Relaxed point defects in GeZn3N2O2 (Pmc21)

Each is one defect in a periodic cell, named by the atoms that it adds and removes. Nearby atoms may have rearranged, and its site needn't be the most stable one. Unless it was free, the lattice is the bulk crystal's, which may come from another functional.

Zn in place of one N atom (Ge12N23O24Zn37, charge -2, atomic moments summing to 0.6 μB), loosely relaxed in r2SCAN:
96
Lattice="0 0 -10.4063 9.434 0 -5.2032 0 -11.2879 0" pbc="T T T"
Ge 9.427 -0.915 -15.593
N 6.229 -0.852 -13.733
N 9.358 -0.862 -13.734
N 7.686 -9.516 -13.561
O 6.271 -6.616 -13.556
O 7.761 -3.699 -13.578
O 9.312 -6.378 -13.528
Ge 6.194 -10.419 -13
Ge 9.344 -10.351 -13.027
Zn 7.889 -7.617 -12.977
Zn 4.7 -1.9 -12.977
Zn 7.805 -1.84 -12.98
Zn 4.706 -7.616 -12.927
Zn 6.271 -4.778 -12.924
Zn 9.379 -4.542 -12.927
N 3.163 -10.529 -11.218
O 1.579 -7.453 -11.243
N 6.243 -10.505 -11.132
N 9.362 -10.526 -11.11
O 4.677 -7.593 -10.953
O 7.819 -7.593 -10.985
O 6.29 -4.763 -10.952
O 9.431 -4.689 -10.96
N 4.716 -1.837 -10.959
N 7.84 -1.846 -10.961
O 3.146 -4.749 -10.93
N 1.57 -1.825 -10.949
Zn 1.581 -9.379 -10.757
Zn 4.672 -9.472 -10.362
Zn 7.826 -9.471 -10.407
Ge 3.147 -0.915 -10.396
Ge 6.281 -0.924 -10.393
Ge 9.421 -0.939 -10.413
Zn 0.08 -6.648 -10.275
Zn 3.07 -6.644 -10.269
Zn 6.247 -6.623 -10.318
Zn 9.325 -6.547 -10.345
Zn 1.576 -3.74 -10.331
Zn 4.72 -3.748 -10.345
Zn 7.838 -3.739 -10.316
Zn 1.551 -9.003 -8.534
N 3.205 -0.836 -8.536
N 6.343 -0.849 -8.529
N 4.891 -9.507 -8.361
N 7.922 -9.507 -8.384
O 6.324 -6.612 -8.353
O 9.386 -6.566 -8.398
O 1.571 -3.653 -8.351
O 4.818 -3.679 -8.375
O 3.291 -6.354 -8.326
O 7.88 -3.772 -8.344
Ge 6.381 -10.417 -7.795
Ge 3.234 -10.328 -7.83
Zn 4.703 -7.605 -7.778
Zn 7.871 -1.9 -7.768
Zn 4.757 -1.82 -7.776
Zn 1.571 -1.744 -7.805
Zn 7.886 -7.616 -7.717
Zn 6.303 -4.773 -7.724
Zn 3.201 -4.521 -7.718
Zn 1.591 -7.008 -7.518
N 9.419 -10.525 -6.006
N 3.196 -10.512 -5.918
N 6.332 -10.498 -5.927
O 4.756 -7.588 -5.784
O 6.287 -4.761 -5.753
O 3.149 -4.688 -5.755
N 1.571 -1.821 -5.781
N 4.733 -1.837 -5.762
N 7.856 -1.836 -5.753
O 7.902 -7.592 -5.744
O 1.57 -7.475 -5.588
Zn 1.559 -9.463 -5.337
Zn 4.743 -9.466 -5.21
Zn 7.908 -9.472 -5.151
Ge 3.152 -0.93 -5.218
Ge 6.292 -0.918 -5.19
Zn 6.329 -6.619 -5.115
Zn 3.244 -6.546 -5.137
Zn 1.572 -3.711 -5.12
Zn 4.744 -3.731 -5.12
Zn 7.857 -3.749 -5.141
N 0.006 -0.905 -3.342
N 3.133 -0.901 -3.349
N 1.57 -9.55 -3.23
N 4.654 -9.507 -3.188
O 3.202 -6.566 -3.192
O 1.572 -3.767 -3.145
O 4.7 -3.773 -3.147
Zn 1.576 -7.581 -2.787
Ge 0.013 -10.457 -2.665
Ge 3.131 -10.455 -2.67
Zn 1.572 -1.893 -2.562
Zn 0.012 -4.761 -2.48
Zn 3.133 -4.76 -2.483
O 0.001 -4.749 -0.52

Zn in place of one Ge atom (Ge11N24O24Zn37, charge -2), relaxed in r2SCAN:
96
Lattice="0 0 -10.4063 9.434 0 -5.2032 0 -11.2879 0" pbc="T T T"
N 9.431 -0.924 -13.782
N 6.27 -0.819 -13.742
N 7.733 -9.419 -13.618
O 9.433 -6.563 -13.552
O 6.26 -6.544 -13.56
O 7.843 -3.739 -13.563
Ge 6.285 -10.359 -13.033
Zn 4.713 -7.595 -12.963
Zn 7.848 -7.6 -12.96
Zn 4.713 -1.831 -12.996
Zn 7.887 -1.812 -13.001
Zn 6.275 -4.703 -12.927
N 6.267 -10.465 -11.153
N 3.146 -10.48 -11.148
N 9.43 -10.448 -11.027
O 1.565 -7.552 -10.992
O 4.704 -7.561 -10.976
O 7.849 -7.55 -10.963
O 3.148 -4.719 -10.962
O 6.282 -4.714 -10.953
N 1.59 -1.816 -10.997
N 4.718 -1.8 -10.972
N 7.863 -1.801 -10.965
Zn 1.563 -9.456 -10.372
Zn 7.869 -9.458 -10.412
Zn 4.711 -9.448 -10.39
Zn 9.431 -6.582 -10.352
Zn 7.863 -3.7 -10.362
Ge 0 -0.923 -10.383
Ge 3.138 -0.901 -10.405
Ge 6.296 -0.89 -10.423
Zn 0.001 -6.582 -10.32
Zn 3.128 -6.584 -10.327
Zn 6.278 -6.578 -10.341
Zn 1.576 -3.7 -10.336
Zn 4.714 -3.699 -10.347
N 6.294 -0.831 -8.552
N 9.431 -0.864 -8.512
N 3.159 -0.82 -8.54
N 4.766 -9.494 -8.372
N 7.868 -9.497 -8.357
N 1.702 -9.417 -8.418
O 6.292 -6.571 -8.365
O 9.432 -6.571 -8.374
O 3.172 -6.545 -8.36
O 1.592 -3.74 -8.362
O 4.733 -3.718 -8.366
O 7.863 -3.75 -8.379
Zn 0.003 -10.354 -7.814
Ge 3.147 -10.36 -7.83
Ge 6.31 -10.402 -7.806
Zn 1.583 -7.598 -7.755
Zn 4.717 -7.596 -7.759
Zn 7.864 -7.595 -7.763
Zn 7.852 -1.867 -7.795
Zn 1.543 -1.813 -7.801
Zn 4.716 -1.832 -7.791
Zn 0.001 -4.703 -7.741
Zn 3.159 -4.706 -7.728
Zn 6.293 -4.72 -7.728
N 3.161 -10.463 -5.95
N 6.286 -10.479 -5.944
N 9.433 -10.49 -5.943
O 4.731 -7.56 -5.772
O 7.871 -7.553 -5.788
O 1.584 -7.548 -5.76
O 0.002 -4.715 -5.763
O 3.155 -4.714 -5.754
O 6.291 -4.72 -5.756
N 1.571 -1.799 -5.766
N 4.714 -1.8 -5.768
N 7.841 -1.815 -5.79
Zn 1.556 -9.456 -5.21
Zn 7.869 -9.456 -5.166
Zn 4.719 -9.448 -5.189
Zn 1.573 -3.697 -5.162
Ge -0.001 -0.855 -5.195
Ge 3.137 -0.887 -5.22
Ge 6.292 -0.9 -5.2
Zn 3.154 -6.578 -5.137
Zn 6.308 -6.584 -5.121
Zn 4.724 -3.7 -5.145
Zn 7.863 -3.698 -5.132
N 3.134 -0.829 -3.349
N 1.562 -9.494 -3.155
N 4.665 -9.494 -3.169
O 3.14 -6.57 -3.162
O 1.57 -3.75 -3.179
O 4.703 -3.718 -3.164
Ge -0.001 -10.418 -2.604
Ge 3.122 -10.401 -2.604
Zn 1.566 -7.592 -2.559
Zn 1.578 -1.868 -2.596
Zn 0 -4.723 -2.524
Zn 3.141 -4.719 -2.528
O 0.002 -4.716 -0.55

Zn in place of one Ge atom (Ge11N24O24Zn37, charge -1, atomic moments summing to 0.8 μB), loosely relaxed in r2SCAN:
96
Lattice="0 0 -10.4063 9.434 0 -5.2032 0 -11.2879 0" pbc="T T T"
Ge 9.429 -0.922 -15.599
Zn 9.43 -6.58 -15.531
N 6.284 -0.826 -13.738
N 7.742 -9.42 -13.621
O 9.431 -6.566 -13.559
O 6.263 -6.545 -13.567
O 7.851 -3.731 -13.567
Ge 6.287 -10.362 -13.038
Zn 9.422 -10.352 -13.026
Zn 4.714 -7.59 -12.964
Zn 7.848 -7.592 -12.969
Zn 4.718 -1.843 -12.992
Zn 7.886 -1.825 -12.996
Zn 6.282 -4.705 -12.932
N 6.294 -10.458 -11.15
N 3.152 -10.472 -11.139
O 1.564 -7.564 -10.981
O 4.705 -7.562 -10.977
O 7.851 -7.543 -10.97
O 3.15 -4.719 -10.964
O 6.288 -4.71 -10.96
N 1.589 -1.809 -10.984
N 4.723 -1.793 -10.969
N 7.869 -1.791 -10.967
Zn 1.552 -9.458 -10.373
Zn 4.719 -9.439 -10.394
Zn 7.876 -9.425 -10.415
Zn 9.431 -6.57 -10.35
Zn 4.718 -3.703 -10.351
Zn 7.867 -3.7 -10.362
Ge 3.143 -0.9 -10.399
Ge 6.299 -0.889 -10.413
Zn 3.127 -6.582 -10.332
Zn 6.275 -6.572 -10.345
Zn 1.578 -3.705 -10.34
N 0.001 -0.911 -8.574
N 9.433 -0.86 -8.507
N 3.151 -0.831 -8.531
N 6.29 -0.835 -8.545
N 4.748 -9.494 -8.374
N 7.866 -9.5 -8.371
N 1.686 -9.424 -8.407
O 3.163 -6.555 -8.362
O 6.289 -6.577 -8.37
O 1.589 -3.737 -8.365
O 4.73 -3.727 -8.371
O 7.865 -3.748 -8.382
Ge 3.148 -10.374 -7.822
Ge 6.299 -10.402 -7.812
Ge 9.432 -10.414 -7.804
Zn 1.58 -7.589 -7.756
Zn 4.717 -7.589 -7.757
Zn 7.864 -7.592 -7.766
Zn 7.852 -1.874 -7.794
Zn 1.544 -1.829 -7.797
Zn 4.716 -1.85 -7.789
Zn 0.003 -4.708 -7.744
Zn 3.156 -4.709 -7.73
Zn 6.296 -4.724 -7.734
N 3.143 -10.463 -5.94
N 6.276 -10.479 -5.95
N 9.425 -10.483 -5.939
N 0.006 -10.449 -5.836
O 4.721 -7.561 -5.771
O 7.865 -7.554 -5.793
O 1.576 -7.55 -5.764
O 0.003 -4.71 -5.768
O 3.151 -4.714 -5.757
O 6.292 -4.718 -5.762
N 1.575 -1.794 -5.766
N 4.713 -1.8 -5.765
N 7.843 -1.812 -5.787
Zn 1.562 -9.435 -5.19
Zn 4.713 -9.442 -5.188
Zn 7.852 -9.445 -5.174
Zn 1.574 -3.701 -5.157
Ge 0.009 -0.874 -5.183
Ge 3.142 -0.893 -5.205
Ge 6.29 -0.902 -5.201
Zn 3.147 -6.575 -5.135
Zn 6.301 -6.581 -5.129
Zn 4.723 -3.708 -5.147
Zn 7.863 -3.706 -5.138
N 3.14 -0.833 -3.335
N 1.565 -9.497 -3.15
N 4.676 -9.495 -3.167
O -0.001 -6.575 -3.171
O 3.138 -6.574 -3.16
O 1.572 -3.747 -3.177
O 4.708 -3.72 -3.166
Ge 3.128 -10.399 -2.601
Zn 1.566 -7.59 -2.552
Zn 1.579 -1.874 -2.587
Zn 0.002 -4.725 -2.528
Zn 3.144 -4.72 -2.529
O 0.004 -4.715 -0.554

Ge in place of one O atom (Ge13N24O23Zn36, charge +2), loosely relaxed in r2SCAN:
96
Lattice="0 0 -10.4063 9.434 0 -5.2032 0 -11.2879 0" pbc="T T T"
N 9.402 -0.884 -13.784
N 6.269 -0.849 -13.769
N 7.856 -9.527 -13.6
O 6.308 -6.586 -13.589
O 7.845 -3.782 -13.523
Ge 9.41 -10.466 -13.044
Ge 6.27 -10.424 -13.045
Zn 4.753 -7.622 -12.977
Zn 7.804 -7.641 -13.043
Zn 7.83 -1.882 -13.003
Zn 6.254 -4.736 -12.92
Zn 9.425 -4.673 -12.83
N 9.371 -10.579 -11.186
N 3.15 -10.495 -11.2
N 6.257 -10.475 -11.18
O 4.852 -7.581 -11.001
O 8.079 -7.63 -10.957
O 6.261 -4.779 -10.959
O 3.128 -4.694 -10.987
N 1.558 -1.828 -11.011
N 4.7 -1.818 -11.003
N 7.798 -1.815 -10.99
O 9.388 -4.444 -10.882
O 1.618 -7.591 -10.779
Zn 1.545 -9.595 -10.485
Zn 4.703 -9.458 -10.42
Zn 7.838 -9.546 -10.412
Zn 3.326 -6.524 -10.443
Zn 4.72 -3.711 -10.364
Ge 9.392 -0.973 -10.437
Ge 3.133 -0.925 -10.445
Ge 6.253 -0.899 -10.435
Zn 6.439 -6.606 -10.333
Zn 1.607 -3.69 -10.277
Zn 7.728 -3.668 -10.316
N 3.14 -0.859 -8.578
N 9.413 -0.877 -8.57
N 6.251 -0.82 -8.569
N 1.552 -9.611 -8.468
Zn 1.666 -7.681 -8.508
N 4.693 -9.492 -8.397
N 7.85 -9.512 -8.399
O 3.197 -6.562 -8.448
O 6.31 -6.612 -8.37
O 4.71 -3.752 -8.394
O 1.564 -3.759 -8.324
O 7.788 -3.712 -8.339
Ge 3.141 -10.432 -7.852
Ge 9.413 -10.44 -7.862
Ge 6.261 -10.401 -7.832
Zn 4.713 -7.597 -7.762
Zn 7.842 -7.635 -7.77
Zn 3.149 -4.735 -7.754
Zn 1.563 -1.856 -7.831
Zn 4.703 -1.879 -7.817
Zn 7.8 -1.821 -7.8
O 0.166 -6.687 -7.72
Zn 6.247 -4.756 -7.731
Zn 9.33 -4.431 -7.485
N 3.131 -10.461 -5.982
N 6.256 -10.461 -5.966
N 9.39 -10.516 -5.998
Ge 0.534 -7.46 -5.992
O 4.559 -7.523 -5.772
O 3.161 -4.692 -5.785
O 6.277 -4.744 -5.765
N 4.702 -1.798 -5.797
N 7.823 -1.822 -5.785
N 1.579 -1.749 -5.822
O 7.795 -7.592 -5.732
Zn 9.399 -6.558 -5.602
O 9.413 -4.66 -5.571
Zn 1.513 -9.551 -5.296
Zn 7.845 -9.487 -5.217
Zn 4.685 -9.425 -5.23
Zn 6.202 -6.588 -5.157
Zn 4.737 -3.691 -5.167
Zn 1.659 -3.579 -5.24
Ge 3.143 -0.885 -5.238
Ge 6.265 -0.894 -5.229
Ge 9.407 -0.943 -5.24
Zn 3.087 -6.482 -5.056
Zn 7.774 -3.691 -5.067
Zn 0.591 -5.774 -4.409
N 3.125 -0.854 -3.372
N 1.554 -9.506 -3.223
N 4.708 -9.508 -3.212
O 1.515 -3.826 -3.222
O 4.701 -3.755 -3.192
O 3.139 -6.607 -3.09
Ge 3.144 -10.423 -2.658
O 0.019 -6.471 -2.666
Zn 1.562 -1.883 -2.627
Zn 4.704 -1.874 -2.614
Zn 1.617 -7.668 -2.467
Zn 3.138 -4.702 -2.531

Ge in place of one O atom (Ge13N24O23Zn36, charge +4), loosely relaxed in r2SCAN:
96
Lattice="0 0 -10.4063 9.434 0 -5.2032 0 -11.2879 0" pbc="T T T"
N 6.285 -0.842 -13.777
N 7.88 -9.52 -13.57
O 6.282 -6.58 -13.531
O 7.827 -3.733 -13.522
Zn 7.8 -7.643 -13.093
Zn 9.424 -4.641 -13.085
Ge 6.293 -10.423 -13.035
Zn 7.859 -1.817 -13.035
Zn 6.242 -4.712 -12.95
N 3.169 -10.497 -11.182
N 6.318 -10.45 -11.164
O 4.72 -7.629 -11.055
O 6.33 -4.762 -10.961
O 3.158 -4.688 -11.03
N 1.587 -1.822 -10.99
N 4.74 -1.809 -11.009
N 7.88 -1.759 -11.019
O 8.129 -7.457 -10.877
O 1.589 -7.577 -10.802
O 9.425 -5.022 -10.845
Zn 1.581 -9.562 -10.464
Zn 6.213 -6.643 -10.494
Zn 3.242 -6.512 -10.467
Zn 7.773 -3.581 -10.46
Zn 4.72 -9.493 -10.41
Zn 7.89 -9.465 -10.4
Zn 4.729 -3.699 -10.384
Ge 3.163 -0.922 -10.436
Ge 6.288 -0.885 -10.44
Zn 1.655 -3.675 -10.287
Zn 8.286 -5.805 -9.285
N 6.304 -0.875 -8.575
N 0.011 -0.845 -8.565
N 3.162 -0.842 -8.57
Zn 1.707 -7.635 -8.495
O 6.46 -6.562 -8.476
O 3.263 -6.548 -8.46
O 7.922 -3.887 -8.454
N 1.591 -9.545 -8.412
N 4.744 -9.507 -8.394
N 7.864 -9.539 -8.393
O 4.735 -3.75 -8.414
O 1.603 -3.743 -8.319
O 9.385 -6.527 -7.869
Ge 6.293 -10.455 -7.832
Ge 0.019 -10.425 -7.83
Ge 3.173 -10.421 -7.837
Ge 9.432 -10.439 -7.825
Zn 4.779 -7.602 -7.814
O 0.126 -6.638 -7.843
Zn 4.716 -1.872 -7.823
Zn 7.869 -1.885 -7.826
Zn 1.591 -1.833 -7.804
Zn 3.184 -4.723 -7.747
Zn 6.232 -4.704 -7.691
Zn 7.789 -7.777 -7.581
N 0.022 -10.466 -5.958
N 3.148 -10.49 -5.969
N 6.288 -10.501 -5.971
N 9.424 -10.508 -5.967
Ge 0.443 -6.827 -5.997
O 4.646 -7.576 -5.829
O 3.093 -4.762 -5.782
O 6.268 -4.753 -5.757
N 1.569 -1.837 -5.787
N 4.715 -1.831 -5.807
N 7.86 -1.837 -5.805
O 7.78 -7.615 -5.627
Zn 9.376 -6.571 -5.557
Zn 4.731 -9.48 -5.23
Zn 7.855 -9.543 -5.178
Zn 1.545 -3.73 -5.161
Zn 4.681 -3.717 -5.18
Ge 0.023 -0.91 -5.222
Ge 3.157 -0.938 -5.232
Ge 6.282 -0.928 -5.236
Zn 1.597 -9.613 -5.149
Zn 3.167 -6.564 -5.131
Zn 6.196 -6.583 -5.104
Zn 7.778 -3.688 -5.097
N 0.005 -0.859 -3.36
N 3.15 -0.835 -3.373
N 1.575 -9.491 -3.171
N 4.732 -9.518 -3.214
O 3.1 -6.602 -3.19
O 1.581 -3.714 -3.2
O 4.71 -3.746 -3.213
Ge 3.174 -10.42 -2.635
Zn 4.686 -7.636 -2.63
Zn 3.15 -4.712 -2.591
Zn 4.716 -1.868 -2.621
Zn 1.603 -1.829 -2.599
Zn 1.579 -7.618 -2.524
Zn 0.139 -4.487 -2.253
O 0 -4.672 -0.333
Ge 0.006 -0.941 -0.023

Ge in place of one O atom (Ge13N24O23Zn36, charge -2), loosely relaxed in r2SCAN:
96
Lattice="0 0 -10.4063 9.434 0 -5.2032 0 -11.2879 0" pbc="T T T"
N 6.233 -0.834 -13.726
N 9.433 -0.779 -13.722
N 7.801 -9.543 -13.566
O 6.112 -6.612 -13.553
Ge 9.427 -6.42 -13.632
O 7.801 -3.554 -13.57
Ge 6.25 -10.418 -12.992
Ge 9.43 -10.342 -13.003
Zn 6.378 -4.766 -12.986
Zn 4.714 -1.904 -12.967
Zn 7.84 -1.74 -12.964
Zn 4.593 -7.601 -12.915
Zn 7.701 -7.641 -12.87
O 1.617 -7.631 -11.208
N 3.135 -10.483 -11.114
N 6.251 -10.485 -11.121
N 9.432 -10.466 -11.131
O 6.256 -4.706 -11.001
O 4.634 -7.57 -10.947
O 7.737 -7.622 -10.855
O 3.116 -4.74 -10.925
N 1.564 -1.803 -10.945
N 4.708 -1.823 -10.94
N 7.852 -1.77 -10.948
Zn 9.427 -6.564 -10.676
Zn 7.843 -9.486 -10.385
Zn 1.563 -9.397 -10.386
Zn 4.7 -9.427 -10.37
Zn 6.192 -6.547 -10.354
Ge 0.001 -0.893 -10.382
Ge 3.136 -0.914 -10.385
Ge 6.27 -0.906 -10.374
Zn 3.01 -6.612 -10.286
Zn 1.5 -3.764 -10.337
Zn 4.686 -3.747 -10.319
Zn 7.776 -3.683 -10.344
N 9.431 -0.855 -8.512
N 3.195 -0.83 -8.525
N 6.284 -0.848 -8.507
N 7.868 -9.558 -8.377
N 1.628 -9.536 -8.36
O 6.315 -6.536 -8.399
O 7.793 -3.705 -8.384
O 1.666 -3.546 -8.378
N 4.749 -9.505 -8.344
O 3.314 -6.611 -8.345
O 4.71 -3.757 -8.347
Zn 7.891 -7.593 -7.969
Ge 3.183 -10.417 -7.789
Ge 6.304 -10.418 -7.776
Ge 9.431 -10.422 -7.781
Zn 3.076 -4.761 -7.775
Zn 4.717 -1.9 -7.765
Zn 7.859 -1.874 -7.755
Zn 1.59 -1.737 -7.761
Zn 1.732 -7.638 -7.676
Zn 4.841 -7.6 -7.709
Zn 6.28 -4.729 -7.683
Zn 0.028 -4.367 -7.577
O 7.824 -7.624 -6.004
N 3.179 -10.481 -5.917
N 6.292 -10.482 -5.911
N 9.432 -10.467 -5.915
O 3.187 -4.707 -5.792
O 1.688 -7.617 -5.67
O 4.797 -7.569 -5.743
O 6.331 -4.738 -5.722
N 1.582 -1.772 -5.747
N 4.724 -1.821 -5.739
N 7.868 -1.803 -5.738
O 0.006 -4.564 -5.58
Zn 1.583 -9.482 -5.184
Zn 4.73 -9.426 -5.159
Zn 7.865 -9.392 -5.186
Ge 0.001 -0.895 -5.178
Ge 3.161 -0.904 -5.172
Ge 6.295 -0.912 -5.18
Zn 6.425 -6.612 -5.083
Zn 3.234 -6.55 -5.15
Zn 7.947 -3.765 -5.127
Zn 1.667 -3.684 -5.13
Zn 4.761 -3.746 -5.121
O -0.001 -6.574 -3.382
N 3.147 -0.85 -3.305
N 1.561 -9.558 -3.175
O 3.115 -6.537 -3.195
O 1.651 -3.708 -3.172
N 4.681 -9.509 -3.136
O 4.74 -3.759 -3.147
Zn 1.54 -7.594 -2.765
Zn 0.001 -4.711 -2.788
Ge 3.126 -10.419 -2.573
Zn 1.57 -1.873 -2.554
Zn 3.172 -4.731 -2.481
O 0.006 -4.629 -0.838
Zn 0.011 -6.57 -0.277

Ge in place of one O atom (Ge13N24O23Zn36, charge +3, atomic moments summing to 0.7 μB), loosely relaxed in r2SCAN:
96
Lattice="0 0 -10.4063 9.434 0 -5.2032 0 -11.2879 0" pbc="T T T"
N 6.265 -0.861 -13.773
N 9.402 -0.874 -13.781
N 7.844 -9.537 -13.609
O 6.265 -6.574 -13.607
O 7.838 -3.779 -13.516
Zn 7.745 -7.657 -13.1
Ge 9.403 -10.454 -13.048
Ge 6.265 -10.438 -13.048
Zn 4.724 -7.629 -12.981
Zn 7.832 -1.875 -13.006
Zn 6.241 -4.727 -12.925
Zn 9.429 -4.669 -12.89
N 3.147 -10.5 -11.191
N 6.255 -10.491 -11.185
N 9.383 -10.516 -11.18
O 4.834 -7.586 -11.013
O 8.017 -7.639 -10.996
O 6.28 -4.76 -10.965
O 3.132 -4.699 -10.991
N 1.56 -1.835 -11.012
N 4.702 -1.826 -11.009
N 7.823 -1.807 -10.993
O 9.429 -4.539 -10.91
O 1.63 -7.595 -10.757
Zn 1.549 -9.607 -10.46
Zn 7.804 -9.554 -10.397
Zn 4.703 -9.469 -10.425
Zn 3.333 -6.519 -10.426
Zn 4.726 -3.709 -10.365
Ge 3.139 -0.93 -10.446
Ge 6.254 -0.912 -10.436
Ge 9.397 -0.934 -10.435
Zn 6.401 -6.588 -10.346
Zn 1.624 -3.686 -10.269
Zn 7.775 -3.673 -10.343
N 9.413 -0.87 -8.571
N 3.138 -0.848 -8.58
N 6.255 -0.831 -8.573
Zn 1.667 -7.659 -8.519
N 1.549 -9.583 -8.431
N 4.697 -9.497 -8.404
N 7.848 -9.517 -8.395
O 3.203 -6.556 -8.432
O 6.326 -6.608 -8.385
O 4.712 -3.747 -8.395
O 7.812 -3.725 -8.363
O 1.575 -3.747 -8.315
Ge 3.144 -10.424 -7.847
Ge 6.259 -10.414 -7.836
Ge 9.408 -10.444 -7.847
Zn 4.732 -7.603 -7.79
Zn 7.838 -7.646 -7.762
Zn 3.162 -4.725 -7.756
Zn 6.252 -4.749 -7.751
Zn 4.7 -1.873 -7.822
Zn 1.563 -1.835 -7.832
Zn 7.801 -1.827 -7.806
O 0.127 -6.701 -7.738
Zn 9.314 -4.401 -7.416
N 6.265 -10.484 -5.973
N 9.399 -10.52 -5.988
N 3.124 -10.441 -5.974
Ge 0.4 -7.372 -5.997
O 4.644 -7.567 -5.799
O 3.121 -4.722 -5.775
O 6.266 -4.739 -5.78
N 4.694 -1.799 -5.804
N 7.827 -1.835 -5.788
N 1.571 -1.723 -5.824
O 7.829 -7.607 -5.73
Zn 9.416 -6.564 -5.582
O 9.415 -4.669 -5.527
Zn 1.654 -3.547 -5.26
Zn 1.524 -9.554 -5.229
Zn 4.713 -9.46 -5.225
Zn 7.844 -9.509 -5.223
Zn 6.258 -6.584 -5.179
Zn 4.721 -3.688 -5.182
Ge 3.148 -0.875 -5.239
Ge 6.267 -0.91 -5.232
Ge 9.408 -0.949 -5.238
Zn 7.756 -3.692 -5.058
Zn 3.295 -6.468 -5.046
Zn 0.562 -5.696 -4.294
N 3.12 -0.857 -3.374
N 1.554 -9.507 -3.199
N 4.702 -9.515 -3.209
O 1.483 -3.857 -3.241
O 4.683 -3.76 -3.209
O 3.091 -6.603 -3.132
O 0.036 -6.491 -2.65
Ge 3.144 -10.433 -2.645
Zn 1.557 -1.881 -2.628
Zn 4.699 -1.879 -2.618
Zn 3.128 -4.693 -2.528
Zn 1.627 -7.693 -2.421

Ge in place of one O atom (Ge13N24O23Zn36, charge -1, atomic moments summing to 0.7 μB), loosely relaxed in r2SCAN:
96
Lattice="0 0 -10.4063 9.434 0 -5.2032 0 -11.2879 0" pbc="T T T"
Ge 9.422 -6.414 -13.658
N 6.24 -0.834 -13.737
N 7.817 -9.553 -13.578
O 7.797 -3.565 -13.581
O 6.238 -6.621 -13.54
Ge 6.25 -10.424 -13.001
Zn 6.358 -4.74 -12.979
Zn 4.716 -1.9 -12.978
Zn 7.838 -1.746 -12.972
Zn 4.654 -7.594 -12.926
Zn 7.723 -7.724 -12.823
O 1.611 -7.614 -11.17
N 3.143 -10.48 -11.121
N 6.265 -10.475 -11.131
O 4.668 -7.563 -10.954
O 6.268 -4.703 -11.002
N 4.717 -1.817 -10.953
N 7.856 -1.766 -10.956
O 7.779 -7.59 -10.859
O 3.13 -4.74 -10.916
N 1.573 -1.805 -10.95
Zn 7.852 -9.481 -10.384
Zn 1.567 -9.407 -10.394
Zn 4.707 -9.43 -10.378
Zn 1.515 -3.753 -10.35
Ge 0.004 -0.901 -10.394
Ge 3.145 -0.913 -10.395
Ge 6.275 -0.898 -10.382
Zn 3.049 -6.611 -10.309
Zn 6.212 -6.531 -10.341
Zn 4.7 -3.732 -10.326
Zn 7.779 -3.668 -10.334
O 9.43 -6.58 -8.517
N 0.002 -0.8 -8.528
N 3.196 -0.835 -8.533
N 6.285 -0.844 -8.516
N 1.622 -9.554 -8.37
N 7.867 -9.551 -8.382
N 4.745 -9.499 -8.353
O 6.267 -6.545 -8.388
O 4.71 -3.763 -8.353
O 7.797 -3.708 -8.377
O 1.645 -3.578 -8.38
O 3.183 -6.628 -8.338
Zn 7.856 -7.597 -7.956
Ge 0.003 -10.372 -7.807
Ge 3.188 -10.423 -7.797
Ge 6.3 -10.415 -7.782
Zn 3.089 -4.749 -7.773
Zn 4.723 -1.898 -7.773
Zn 7.86 -1.865 -7.762
Zn 1.599 -1.754 -7.775
Zn 4.768 -7.593 -7.72
Zn 6.282 -4.727 -7.682
Zn 1.671 -7.711 -7.612
Zn 0.004 -4.357 -7.567
O 7.793 -7.627 -5.99
N 0.001 -10.464 -5.936
N 3.173 -10.478 -5.927
N 6.291 -10.482 -5.918
O 3.175 -4.708 -5.796
N 1.584 -1.77 -5.757
O 4.762 -7.562 -5.749
O 6.322 -4.74 -5.719
N 4.721 -1.821 -5.749
N 7.868 -1.805 -5.746
O 1.663 -7.601 -5.638
O 0.005 -4.56 -5.581
Zn 9.407 -6.578 -5.519
Zn 0.007 -6.527 -5.371
Zn 1.585 -9.487 -5.176
Zn 4.726 -9.429 -5.172
Zn 7.865 -9.406 -5.199
Ge 0.004 -0.893 -5.183
Ge 3.163 -0.9 -5.179
Ge 6.293 -0.914 -5.193
Zn 6.379 -6.609 -5.107
Zn 3.218 -6.535 -5.129
Zn 7.937 -3.757 -5.141
Zn 1.666 -3.67 -5.127
Zn 4.749 -3.737 -5.131
N 0.002 -0.851 -3.315
N 3.152 -0.844 -3.312
N 1.568 -9.55 -3.171
O 3.155 -6.542 -3.17
O 4.733 -3.763 -3.155
O 1.65 -3.708 -3.17
N 4.693 -9.499 -3.147
Zn 0.006 -4.701 -2.763
Zn 1.566 -7.596 -2.737
Ge 0 -10.419 -2.582
Ge 3.137 -10.415 -2.579
Zn 1.577 -1.864 -2.558
Zn 3.165 -4.722 -2.472
O 0.01 -4.634 -0.814
N -0.001 -10.47 -0.717
